Relaxed structures from a DFT study of these cases:
- (ethylcyclopentadienyl)(pyrrolyl)ruthenium adsorbed on a full inhibitor layer of acetic acid (bound by AcOH + OH* → C2H3O2* + H2O; 3.4 per nm²) on amorphous SiO2 with 4.1 OH per nm²
- the reaction O-H* + Ru(EtCp)(NC4H4) → O-Ru(EtCp)* + pyrrole (Ru(EtCp)(NC4H4) = (ethylcyclopentadienyl)(pyrrolyl)ruthenium) at a full inhibitor layer of acetic acid (bound by AcOH + OH* → C2H3O2* + H2O; 3.4 per nm²) on amorphous SiO2 with 4.1 OH per nm²
- the reaction [C2H3O2]* + Ru(EtCp)(NC4H4) → EtCp* + [C2H3O2]Ru(NC4H4) (Ru(EtCp)(NC4H4) = (ethylcyclopentadienyl)(pyrrolyl)ruthenium) at a full inhibitor layer of acetic acid (bound by AcOH + OH* → C2H3O2* + H2O; 3.4 per nm²) on amorphous SiO2 with 4.1 OH per nm²
- (ethylcyclopentadienyl)(pyrrolyl)ruthenium adsorbed on a full inhibitor layer of acetic acid (bound by AcOH + OH* → C2H3O2* + H2O; 3.4 per nm²), less one molecule per cell, on amorphous SiO2 with 4.1 OH per nm²
- the reaction O-H* + Ru(EtCp)(NC4H4) → O-Ru(EtCp)* + pyrrole (Ru(EtCp)(NC4H4) = (ethylcyclopentadienyl)(pyrrolyl)ruthenium) at a full inhibitor layer of acetic acid (bound by AcOH + OH* → C2H3O2* + H2O; 3.4 per nm²), less one molecule per cell, on amorphous SiO2 with 4.1 OH per nm²
- the reaction [C2H3O2]* + Ru(EtCp)(NC4H4) → EtCp* + [C2H3O2]Ru(NC4H4) (Ru(EtCp)(NC4H4) = (ethylcyclopentadienyl)(pyrrolyl)ruthenium) at a full inhibitor layer of acetic acid (bound by AcOH + OH* → C2H3O2* + H2O; 3.4 per nm²), less one molecule per cell, on amorphous SiO2 with 4.1 OH per nm²

They can include metastable forms and reference structures, such as a clean host or a free molecule. Learned potentials proposed many of the starting structures, and made any amorphous part.

A slab (C19H33NO64RuSi29), relaxed in r2SCAN+rVV10 with the first 34 atoms held:
147
Lattice="12.0481 0 0 -0.1842 12.0409 0 0 0 30" pbc="T T F"
H 6.495 8.504 6
H 1.397 2.37 6.221
H 5.891 4.253 6.189
H 11.44 11.547 6.235
O 0.269 11.591 6.618
O 0.771 2.226 6.933
O 8.161 3.645 7.092
H 10.633 4.226 7.212
Si 6.606 3.958 7.436
Si 6.571 8.685 7.449
Si 0.771 0.764 7.654
O 7.192 10.182 7.744
H 2.94 4.14 7.884
Si 9.444 3.98 8.027
O 5.941 2.668 8.148
O 7.549 7.546 8.092
O 5.076 8.57 8.086
O 2.237 0.405 8.21
O 6.488 5.182 8.481
O 9.145 0.083 8.704
O 11.695 0.874 8.784
O 9.067 5.368 8.81
O 3.884 10.753 8.875
O 9.703 2.679 8.951
Si 7.654 6.183 8.968
Si 7.948 10.878 9.001
Si 3.326 0.06 9.346
Si 10.2 1.178 9.301
Si 4.285 9.267 9.312
O 8.806 9.659 9.647
O 2.968 8.441 9.835
O 6.863 11.426 10.101
O 5.329 9.28 10.562
O 2.308 11.819 10.685
Si 3.006 4.306 9.331
O 2.989 5.9 9.487
O 4.468 1.167 9.662
Si 5.357 2.521 9.66
O 4.376 3.753 9.985
O 1.795 3.608 10.147
O 7.289 6.473 10.51
Si 2.837 7.032 10.598
O 6.537 2.643 10.774
O 10.337 1.097 10.903
Si 9.199 9.481 11.219
O 1.409 6.802 11.346
O 11.733 3.285 11.544
O 10.674 10.02 11.505
O 4.126 7.043 11.599
Si 1.296 3.323 11.664
O 9.004 7.963 11.732
Si 7.112 11.486 11.709
O 9.052 3.173 11.755
Si 10.465 2.356 11.937
Si 7.658 7.087 11.948
Si 4.971 8.409 11.922
Si 7.611 2.46 11.972
Si 1.992 0.297 12.122
O 7.907 0.877 12.071
O 8.173 10.358 12.096
O 1.974 1.931 12.189
O 0.308 11.84 12.333
O 6.403 7.961 12.529
O 1.724 4.57 12.654
O 5.875 11.262 12.741
Si 1.193 6.109 12.808
Si 11.396 10.646 12.814
O 3.985 9.257 12.883
O 7.946 5.907 13.003
O 2.741 11.627 13.25
O 0.264 9.394 13.31
O 10.767 1.834 13.41
O 7.08 2.849 13.459
O 11.749 6.049 13.467
O 1.924 7.198 13.789
O 10.363 11.283 13.887
Si 3.349 10.295 13.952
H 5.65 4.729 14.115
H 4.96 6.322 14.388
Si 1.128 8.523 14.359
Si 5.905 11.379 14.373
H 2.016 1.893 14.471
Si 8.526 5.741 14.495
Si 10.389 0.763 14.581
O 9.203 4.291 14.639
O 6.189 0.86 14.827
O 8.782 1.111 14.832
Si 7.406 1.927 14.772
O 9.654 6.891 14.785
C 5.197 5.371 14.872
Si 11.23 6.579 14.924
O 2.274 9.523 14.898
O 7.135 10.436 14.945
O 4.536 10.758 14.939
H 4.286 4.92 15.256
O 0.018 7.91 15.385
C 2.185 2 15.528
H 9.362 3.97 15.557
O 7.396 6.049 15.638
H 9.474 9.474 15.801
O 11.212 0.859 15.893
H 1.172 3.943 16.004
C 6.145 5.62 16
H 3.277 0.122 16.094
O 7.143 2.852 16.104
O 11.511 5.455 16.083
H 8.121 8.43 16.194
C 7.672 10.507 16.179
C 1.746 3.092 16.332
C 2.839 1.061 16.388
C 8.598 9.375 16.449
Ru 0.85 1.315 17.039
O 7.424 11.403 16.957
C 7.859 3.079 17.22
O 8.999 3.49 17.178
O 5.885 5.526 17.166
C 11.292 5.499 17.443
H 9.294 6.257 17.486
H 8.891 9.378 17.495
H 10.545 7.498 17.556
C 2.866 1.593 17.725
C 2.162 2.836 17.685
H 11.049 10.15 17.817
C 10.274 6.498 17.901
H 4.802 11.785 17.868
H 9.191 11.835 17.859
O 11.892 4.756 18.16
H 3.297 10.957 18.25
C 11.137 11.127 18.259
N 10.079 11.981 18.327
H 6.152 3.35 18.422
H 6.847 1.731 18.481
C 7.091 2.796 18.462
H 1.949 3.476 18.528
C 4.021 11.685 18.625
C 10.669 1.142 18.829
C 0.206 11.768 18.776
C 3.549 0.989 18.915
H 9.998 1.98 18.904
H 10.224 6.484 18.986
H 1.147 11.296 19.001
C 12.017 1.049 19.159
H 4.313 1.692 19.265
H 7.664 3.077 19.341
H 4.478 11.272 19.526
H 2.842 0.895 19.746
H 0.507 1.758 19.765

A slab (C15H28O64RuSi29), relaxed in r2SCAN+rVV10 with the first 34 atoms held:
137
Lattice="12.0481 0 0 -0.1842 12.0409 0 0 0 30" pbc="T T F"
H 6.495 8.504 6
H 1.397 2.37 6.221
H 5.891 4.253 6.189
H 11.44 11.547 6.235
O 0.269 11.591 6.618
O 0.771 2.226 6.933
O 8.161 3.645 7.092
H 10.633 4.226 7.212
Si 6.606 3.958 7.436
Si 6.571 8.685 7.449
Si 0.771 0.764 7.654
O 7.192 10.182 7.744
H 2.94 4.14 7.884
Si 9.444 3.98 8.027
O 5.941 2.668 8.148
O 7.549 7.546 8.092
O 5.076 8.57 8.086
O 2.237 0.405 8.21
O 6.488 5.182 8.481
O 9.145 0.083 8.704
O 11.695 0.874 8.784
O 9.067 5.368 8.81
O 3.884 10.753 8.875
O 9.703 2.679 8.951
Si 7.654 6.183 8.968
Si 7.948 10.878 9.001
Si 3.326 0.06 9.346
Si 10.2 1.178 9.301
Si 4.285 9.267 9.312
O 8.806 9.659 9.647
O 2.968 8.441 9.835
O 6.863 11.426 10.101
O 5.329 9.28 10.562
O 2.308 11.819 10.685
Si 3.007 4.298 9.327
O 3.014 5.895 9.449
O 4.467 1.165 9.658
Si 5.352 2.518 9.654
O 4.374 3.748 9.987
O 1.799 3.604 10.152
O 7.316 6.457 10.523
Si 2.854 7.018 10.564
O 6.533 2.636 10.757
O 10.321 1.096 10.904
Si 9.195 9.495 11.228
O 1.405 6.786 11.263
O 11.724 3.27 11.521
O 4.138 7.021 11.572
O 10.65 10.065 11.561
O 9.023 3.185 11.733
Si 1.287 3.309 11.664
O 9.017 7.972 11.736
Si 7.091 11.482 11.713
Si 10.435 2.372 11.915
Si 4.978 8.39 11.91
Si 7.589 2.459 11.965
Si 7.682 7.081 11.96
Si 1.994 0.288 12.132
O 7.882 0.876 12.084
O 8.157 10.358 12.098
O 1.973 1.927 12.211
O 0.309 11.841 12.367
O 6.408 7.942 12.521
O 1.685 4.577 12.64
Si 1.156 6.12 12.722
O 5.85 11.23 12.727
O 3.978 9.216 12.873
Si 11.36 10.69 12.88
O 7.997 5.928 13.042
O 2.741 11.589 13.243
O 11.68 6.131 13.307
O 10.693 1.888 13.404
O 7.029 2.87 13.432
O 0.168 9.413 13.425
O 1.89 7.198 13.708
Si 3.355 10.256 13.946
H 5.657 4.849 13.978
O 10.365 11.375 13.966
H 4.989 6.451 14.256
Si 1.101 8.488 14.36
Si 5.89 11.349 14.367
Si 10.306 0.867 14.606
Si 8.485 5.727 14.565
C 5.171 5.481 14.723
O 6.112 0.853 14.755
Si 7.303 1.941 14.754
H 2.854 2.023 14.758
O 9.067 4.242 14.765
Si 11.264 6.492 14.844
O 8.694 1.146 14.854
O 9.686 6.785 14.916
O 2.27 9.472 14.88
O 7.176 10.473 14.913
O 4.534 10.705 14.938
H 4.224 5.044 15.026
O 0.061 7.774 15.401
H 9.101 3.922 15.702
O 11.71 5.172 15.733
O 7.321 6.101 15.651
H 1.854 11.669 15.747
C 2.642 1.794 15.793
H 9.527 9.841 15.785
O 11.11 1.143 15.916
C 6.045 5.675 15.92
O 6.947 2.851 16.072
C 7.575 10.556 16.218
C 2.232 0.523 16.312
H 8.413 8.62 16.374
C 8.728 9.658 16.505
Ru 0.76 1.975 16.686
H 3.028 3.76 16.825
C 2.74 2.72 16.89
C 11.384 4.763 16.966
O 7.021 11.28 17.006
O 5.702 5.539 17.06
C 7.578 3.037 17.247
O 8.705 3.483 17.288
O 11.647 3.625 17.309
H 1.069 10.008 17.283
H 11.703 11.062 17.437
H 9.717 5.967 17.511
H 9.078 9.819 17.52
C 2.012 0.67 17.72
C 10.725 5.747 17.872
H 11.287 6.683 17.884
C 0.478 10.596 17.986
C 2.351 2.031 18.073
H 5.786 3.186 18.341
H 6.546 1.598 18.373
C 6.745 2.672 18.419
H 0.062 9.909 18.725
C 1.336 11.662 18.661
H 10.65 5.329 18.871
H 2.269 2.459 19.062
H 2.204 11.192 19.142
H 7.252 2.93 19.344
H 0.955 0.111 19.461

A slab (C8H20O64Si29), relaxed in r2SCAN+rVV10 with the first 34 atoms held:
121
Lattice="12.0481 0 0 -0.1842 12.0409 0 0 0 27.5" pbc="T T F"
H 6.495 8.504 6
H 1.397 2.37 6.221
H 5.891 4.253 6.189
H 11.44 11.547 6.235
O 0.269 11.591 6.618
O 0.771 2.226 6.933
O 8.161 3.645 7.092
H 10.633 4.226 7.212
Si 6.606 3.958 7.436
Si 6.571 8.685 7.449
Si 0.771 0.764 7.654
O 7.192 10.182 7.743
H 2.94 4.14 7.884
Si 9.444 3.98 8.027
O 5.941 2.668 8.148
O 7.549 7.546 8.092
O 5.076 8.57 8.086
O 2.237 0.405 8.21
O 6.488 5.182 8.481
O 9.145 0.083 8.704
O 11.695 0.874 8.784
O 9.067 5.368 8.81
O 3.884 10.753 8.875
O 9.703 2.679 8.951
Si 7.654 6.183 8.968
Si 7.948 10.878 9
Si 3.326 0.06 9.347
Si 10.2 1.178 9.301
Si 4.285 9.267 9.312
O 8.806 9.659 9.647
O 2.968 8.441 9.835
O 6.863 11.426 10.101
O 5.329 9.28 10.562
O 2.308 11.819 10.685
Si 3.005 4.298 9.329
O 2.998 5.891 9.482
O 4.476 1.164 9.666
Si 5.359 2.522 9.661
O 4.376 3.749 9.989
O 1.796 3.568 10.127
O 7.31 6.466 10.52
Si 2.839 7.026 10.592
O 6.553 2.672 10.771
O 10.332 1.082 10.903
Si 9.21 9.488 11.215
O 1.41 6.784 11.318
O 10.695 10.015 11.482
O 11.752 3.25 11.57
O 4.134 7.044 11.589
Si 1.327 3.306 11.66
O 9.013 7.975 11.731
Si 7.105 11.478 11.714
Si 10.493 2.317 11.938
O 9.074 3.163 11.854
Si 4.963 8.416 11.923
O 7.911 0.88 12.028
Si 7.597 2.449 11.985
Si 7.662 7.11 11.953
Si 2.013 0.289 12.137
O 8.199 10.379 12.093
O 1.987 1.919 12.21
O 0.326 11.818 12.343
O 6.406 7.988 12.517
O 1.76 4.567 12.602
Si 1.224 6.097 12.796
Si 11.435 10.599 12.796
O 5.887 11.276 12.762
O 3.987 9.266 12.884
O 7.949 5.974 13.049
O 0.253 9.346 13.328
O 2.753 11.621 13.261
O 10.758 1.789 13.426
O 11.757 6.057 13.404
O 7.073 2.835 13.475
H 9.265 3.887 13.658
O 1.971 7.219 13.717
O 10.398 11.231 13.882
Si 3.354 10.288 13.974
H 5.268 6.331 14.059
H 5.629 4.622 14.186
Si 1.156 8.48 14.361
Si 5.901 11.371 14.408
Si 10.259 0.673 14.496
Si 8.546 5.731 14.532
O 9.214 4.256 14.551
O 8.681 0.992 14.698
C 5.24 5.477 14.739
O 6.119 0.872 14.846
Si 7.356 1.9 14.8
Si 11.3 6.497 14.918
O 9.716 6.803 14.892
O 2.266 9.517 14.898
O 7.159 10.454 14.941
O 4.533 10.744 14.961
H 4.216 5.297 15.055
O 0.09 7.811 15.394
O 1.591 4.93 15.453
O 7.436 5.926 15.701
H 9.446 9.563 15.736
O 11.004 0.797 15.914
C 6.088 5.771 15.932
O 11.513 5.3 16.039
O 7.26 2.82 16.149
C 0.651 4.656 16.163
C 7.622 10.535 16.231
H 8.231 8.521 16.45
H 10.495 1.355 16.53
C 8.674 9.518 16.504
H 0.437 2.641 16.701
O 7.194 11.349 17.005
O 5.687 5.904 17.051
O 9.211 2.447 17.224
C 8.08 2.865 17.237
C 0.641 3.591 17.203
H 9.099 9.681 17.49
H 1.625 3.522 17.661
H 11.912 3.757 17.944
H 7.137 4.524 18.164
C 7.415 3.497 18.407
H 6.486 2.967 18.622
H 8.078 3.47 19.265

A slab (C19H33NO64RuSi29), relaxed in r2SCAN+rVV10 with the first 34 atoms held:
147
Lattice="12.0481 0 0 -0.1842 12.0409 0 0 0 30" pbc="T T F"
H 6.495 8.504 6
H 1.397 2.37 6.221
H 5.891 4.253 6.189
H 11.44 11.547 6.235
O 0.269 11.591 6.618
O 0.771 2.226 6.933
O 8.161 3.645 7.092
H 10.633 4.226 7.212
Si 6.606 3.958 7.436
Si 6.571 8.685 7.449
Si 0.771 0.764 7.654
O 7.192 10.182 7.744
H 2.94 4.14 7.884
Si 9.444 3.98 8.027
O 5.941 2.668 8.148
O 7.549 7.546 8.092
O 5.076 8.57 8.086
O 2.237 0.405 8.21
O 6.488 5.182 8.481
O 9.145 0.083 8.704
O 11.695 0.874 8.784
O 9.067 5.368 8.81
O 3.884 10.753 8.875
O 9.703 2.679 8.951
Si 7.654 6.183 8.968
Si 7.948 10.878 9.001
Si 3.326 0.06 9.346
Si 10.2 1.178 9.301
Si 4.285 9.267 9.312
O 8.806 9.659 9.647
O 2.968 8.441 9.835
O 6.863 11.426 10.101
O 5.329 9.28 10.562
O 2.308 11.819 10.685
Si 2.996 4.294 9.328
O 2.977 5.887 9.482
O 4.476 1.165 9.667
Si 5.357 2.525 9.662
O 4.368 3.748 9.988
O 1.783 3.553 10.114
O 7.322 6.461 10.522
Si 2.82 7.027 10.588
O 6.55 2.676 10.774
O 10.342 1.096 10.904
Si 9.218 9.499 11.213
O 1.372 6.783 11.295
O 10.703 10.036 11.471
O 11.768 3.253 11.621
O 4.115 7.038 11.585
Si 1.345 3.309 11.659
O 9.024 7.987 11.725
Si 7.111 11.487 11.712
Si 10.49 2.325 11.948
O 9.074 3.174 11.857
Si 4.97 8.395 11.918
O 7.919 0.889 12.025
Si 7.597 2.459 11.988
Si 7.683 7.105 11.953
Si 2.023 0.295 12.137
O 8.204 10.387 12.092
O 2.016 1.928 12.213
O 0.329 11.85 12.359
O 6.41 7.958 12.513
O 1.828 4.586 12.564
Si 1.233 6.102 12.781
Si 11.449 10.608 12.787
O 5.896 11.293 12.768
O 4.008 9.263 12.877
O 8.035 5.975 13.037
O 0.303 9.371 13.285
O 2.776 11.625 13.25
O 10.713 1.777 13.437
O 7.071 2.837 13.482
O 11.866 5.927 13.562
H 9.245 3.864 13.745
O 1.986 7.242 13.666
O 10.394 11.216 13.874
Si 3.372 10.287 13.958
Si 1.172 8.489 14.343
Si 5.908 11.372 14.412
Si 10.232 0.646 14.498
Si 8.627 5.781 14.526
O 9.197 4.266 14.623
O 8.659 0.981 14.728
H 1.507 3.9 14.749
Si 7.342 1.909 14.806
O 6.115 0.866 14.875
H 0.09 2.924 14.949
O 9.824 6.794 14.906
O 2.283 9.528 14.888
O 7.195 10.468 14.921
H 2.141 1.515 14.964
O 4.548 10.728 14.96
H 3.562 4.517 15.095
Si 11.417 6.44 15.086
H 4.687 5.858 15.227
O 0.094 7.884 15.373
C 0.983 3.272 15.477
O 7.355 6.159 15.52
C 1.873 2.094 15.849
C 4.14 5.109 15.805
H 8.931 8.862 15.764
O 10.979 0.727 15.918
O 7.241 2.812 16.168
C 7.555 10.45 16.238
H 2.804 2.432 16.311
H 4.85 4.466 16.322
O 2.25 6.489 16.345
H 9.654 10.341 16.38
H 1.369 1.427 16.547
H 10.578 1.373 16.524
C 11.639 5.267 16.528
C 8.8 9.665 16.485
C 0.583 4.126 16.625
H 10.646 4.789 16.581
C 3.227 5.792 16.768
H 6.012 7.821 16.826
C 7.527 6.299 16.859
O 6.919 11.041 17.073
O 9.209 2.479 17.224
C 8.049 2.8 17.267
H 1.753 9.849 17.298
O 8.466 5.797 17.428
C 6.449 7.098 17.513
H 8.795 9.289 17.506
H 5.65 6.426 17.841
C 1.039 4.043 17.892
C 11.783 5.968 17.875
O 3.391 5.747 18.022
C 1.653 9.276 18.207
H 1.733 3.299 18.256
H 6.481 3.842 18.307
H 10.957 6.553 18.258
Ru 1.629 7.036 18.283
H 6.85 7.59 18.396
H 11.488 8.938 18.408
C 7.316 3.176 18.51
C 0.55 5.152 18.694
C 0.447 8.764 18.754
H 6.911 2.249 18.927
H 3.752 9.008 18.919
C 2.697 8.818 19.037
H 8.007 3.613 19.225
H 0.485 5.123 19.775
N 0.687 8.038 19.921
C 2.055 8.044 20.076
H 2.512 7.56 20.926

A slab (C13H26O62Si29), relaxed in r2SCAN+rVV10 with the first 34 atoms held:
130
Lattice="12.0481 0 0 -0.1842 12.0409 0 0 0 30" pbc="T T F"
H 6.495 8.504 6
H 1.397 2.37 6.221
H 5.891 4.253 6.189
H 11.44 11.547 6.235
O 0.269 11.591 6.618
O 0.771 2.226 6.933
O 8.161 3.645 7.092
H 10.633 4.226 7.212
Si 6.606 3.958 7.436
Si 6.571 8.685 7.449
Si 0.771 0.764 7.654
O 7.192 10.182 7.744
H 2.94 4.14 7.884
Si 9.444 3.98 8.027
O 5.941 2.668 8.148
O 7.549 7.546 8.092
O 5.076 8.57 8.086
O 2.237 0.405 8.21
O 6.488 5.182 8.481
O 9.145 0.083 8.704
O 11.695 0.874 8.784
O 9.067 5.368 8.81
O 3.884 10.753 8.875
O 9.703 2.679 8.951
Si 7.654 6.183 8.968
Si 7.948 10.878 9.001
Si 3.326 0.06 9.346
Si 10.2 1.178 9.301
Si 4.285 9.267 9.312
O 8.806 9.659 9.647
O 2.968 8.441 9.835
O 6.863 11.426 10.101
O 5.329 9.28 10.562
O 2.308 11.819 10.685
Si 2.998 4.291 9.332
O 2.962 5.882 9.502
O 4.474 1.167 9.666
Si 5.359 2.524 9.662
O 4.376 3.754 9.987
O 1.797 3.54 10.124
O 7.302 6.469 10.515
Si 2.829 7.032 10.6
O 6.552 2.67 10.773
O 10.335 1.081 10.903
Si 9.216 9.487 11.213
O 1.397 6.817 11.339
O 10.703 10.003 11.489
O 11.752 3.248 11.577
O 4.13 7.042 11.589
Si 1.327 3.294 11.659
O 9.017 7.972 11.721
Si 7.108 11.474 11.714
Si 10.493 2.311 11.942
O 9.074 3.158 11.86
Si 7.663 7.115 11.943
Si 4.963 8.414 11.922
O 7.915 0.875 12.027
Si 7.594 2.443 11.989
Si 2.015 0.278 12.142
O 8.205 10.376 12.092
O 1.983 1.912 12.223
O 0.333 11.798 12.35
O 6.407 7.987 12.514
O 1.774 4.569 12.584
Si 1.21 6.094 12.794
Si 11.446 10.576 12.807
O 5.892 11.269 12.765
O 3.983 9.259 12.881
O 7.946 5.97 13.031
O 0.271 9.318 13.325
O 2.759 11.614 13.265
O 10.762 1.777 13.425
O 7.067 2.822 13.479
O 11.792 5.988 13.483
H 9.253 3.885 13.632
H 5.56 6.079 13.845
O 1.976 7.164 13.766
O 10.409 11.215 13.89
Si 3.356 10.278 13.978
Si 1.157 8.456 14.382
Si 5.909 11.357 14.413
Si 10.276 0.661 14.503
O 9.197 4.247 14.528
H 5.336 4.484 14.538
Si 8.564 5.739 14.505
O 8.696 0.986 14.709
C 5.247 5.553 14.743
Si 7.367 1.89 14.805
O 6.133 0.857 14.856
O 9.737 6.796 14.856
O 2.275 9.496 14.899
O 7.165 10.433 14.937
H 4.215 5.791 14.981
Si 11.323 6.443 15.018
O 4.539 10.733 14.962
H 2.232 4.69 15.056
H 1.313 3.261 15.43
O 0.097 7.808 15.416
O 7.462 5.928 15.689
H 9.44 9.511 15.738
O 11.055 0.782 15.899
C 1.866 4.087 15.895
C 6.111 5.894 15.914
H 3.696 2.935 16.005
H 11.009 4.263 16.013
O 7.257 2.82 16.147
C 7.622 10.5 16.232
C 11.551 5.154 16.346
H 8.214 8.481 16.449
H 10.624 1.385 16.526
C 8.666 9.474 16.504
C 3.065 3.539 16.66
C 0.922 4.887 16.731
O 5.712 6.119 17.02
O 7.194 11.311 17.009
O 9.26 2.543 17.147
H 3.678 4.344 17.07
C 8.121 2.932 17.197
H 2.738 2.906 17.487
C 10.965 5.826 17.549
H 9.091 9.632 17.491
H 9.934 6.143 17.632
C 1.13 5.425 17.961
H 7.159 4.598 18.095
C 7.487 3.592 18.369
H 2.061 5.397 18.51
C 11.953 6.009 18.455
H 6.591 3.038 18.653
H 8.192 3.632 19.193
H 11.847 6.499 19.413

A molecule (C6H7NO2Ru), relaxed in r2SCAN+rVV10:
17
C6H7NO2Ru
C 0.708 -2.526 -2.321
C 0.384 -1.41 -1.39
O 0.826 -1.407 -0.19
O -0.352 -0.442 -1.759
H 1.554 -3.101 -1.953
H 0.903 -2.131 -3.316
H -0.163 -3.179 -2.392
Ru -0.262 0.332 0.229
N -1.43 2.082 0.562
C -1.59 1.157 1.584
C -0.361 0.898 2.28
C 0.624 1.655 1.596
C -0.075 2.355 0.542
H -2.566 0.748 1.797
H -0.218 0.231 3.114
H 1.682 1.691 1.799
H 0.336 3.045 -0.181
